Relaxed point defects in Nd2O2Se (P-3m1)

Each is one defect in a periodic cell, named by the atoms that it adds and removes. Nearby atoms may have rearranged, and its site needn't be the most stable one. Unless it was free, the lattice is the bulk crystal's, which may come from another functional.

F in place of one O atom (FNd20O19Se10, charge -1), loosely relaxed in r2SCAN:
50
Lattice="-6.0072 -3.4683 -7.0447 -10.012 3.4683 0 4.0048 6.9365 -7.0447" pbc="T T T"
Nd -3.998 2.273 -12.047
Nd -10.014 5.792 -12.042
Nd -5.916 5.83 -11.984
O -3.973 4.482 -11.444
O -12.004 4.62 -11.436
O -8.029 4.616 -11.449
O -0.061 4.646 -11.378
O -12 2.331 -9.667
O -8.006 2.288 -9.679
O -4.018 2.285 -9.675
O -10.008 5.775 -9.669
O -6.122 5.688 -9.64
F -1.864 5.722 -9.606
Nd -10.019 1.151 -9.066
Nd -6.013 1.161 -9.08
Nd -12.028 4.64 -9.066
Nd -8.048 4.571 -9.074
Nd -4.099 4.685 -9.089
Nd -5.883 8.04 -9.121
Nd 0.145 4.56 -9.023
Se -1.993 3.506 -7.076
Se -0.015 6.941 -7.057
Se -6 -3.461 -7.038
Se -12.014 -0.001 -7.025
Se -8.014 -0.001 -7.045
Se -4.03 0.028 -7.023
Se -10.026 3.449 -7.012
Se -6.016 3.459 -7.029
Se -7.963 6.899 -7.047
Se -3.984 6.927 -7.026
Nd -6.116 -1.1 -5.02
Nd -12.066 2.323 -4.98
Nd -3.97 2.342 -4.986
Nd 0.007 2.297 -4.999
Nd -6.001 5.765 -4.99
Nd -1.993 5.8 -5.006
Nd -8.003 2.209 -4.939
O -10.128 1.205 -4.42
O -5.876 1.201 -4.393
O -1.998 1.157 -4.386
O -4.009 4.643 -4.395
O -0.014 4.61 -4.41
O -8.016 4.655 -4.392
O -11.991 2.303 -2.613
O -3.996 2.342 -2.611
O -0.017 2.326 -2.63
O -7.985 2.469 -2.597
Nd -2.008 1.145 -2.019
Nd -6.104 1.202 -2.042
Nd -8.019 4.688 -2.021

F in place of one O atom (FNd20O19Se10, atomic moments summing to 0.5 μB), loosely relaxed in r2SCAN:
50
Lattice="-6.0072 -3.4683 -7.0447 -10.012 3.4683 0 4.0048 6.9365 -7.0447" pbc="T T T"
Nd -3.997 2.308 -12.058
Nd -10.017 5.775 -12.052
Nd -5.996 5.786 -12.056
O -12.016 4.643 -11.457
O -8.012 4.632 -11.46
O -3.955 4.641 -11.413
O -0.049 4.644 -11.404
O -8 2.31 -9.694
O -4.032 2.317 -9.688
O -12.006 2.41 -9.679
O -6.015 5.738 -9.685
O -9.99 5.789 -9.683
F -1.996 5.772 -9.659
Nd -10.057 1.142 -9.122
Nd -6.023 1.125 -9.098
Nd -12.018 4.649 -9.083
Nd -8.029 4.59 -9.086
Nd -6.01 8.058 -9.084
Nd -4.089 4.575 -9.046
Nd 0.092 4.578 -9.041
Se -4.002 0.008 -7.055
Se -6.016 3.449 -7.052
Se -2.017 3.499 -7.077
Se -3.978 6.931 -7.082
Se -0.003 6.944 -7.081
Se -12.02 0.031 -7.014
Se -8.019 0.008 -7.05
Se -10.01 3.457 -7.046
Se -7.995 6.915 -7.042
Nd -6.002 -1.175 -5.125
Nd -12.014 2.325 -5.007
Nd -7.971 2.333 -4.973
Nd -4.056 2.329 -4.966
Nd -0.022 2.312 -5.019
Nd -5.996 5.729 -4.98
Nd -1.983 5.796 -5.023
O -6.007 1.02 -4.37
O -10.017 1.135 -4.408
O -2.01 1.147 -4.411
O 0.01 4.625 -4.423
O -8.069 4.659 -4.437
O -3.938 4.66 -4.437
O 0.008 2.309 -2.651
O -12.004 2.288 -2.638
O -8.09 2.289 -2.624
O -3.914 2.294 -2.618
Nd -7.948 4.614 -2.085
Nd -1.967 1.146 -2.044
Nd -6.005 1.358 -2.042
Se -9.99 3.449 -0.017
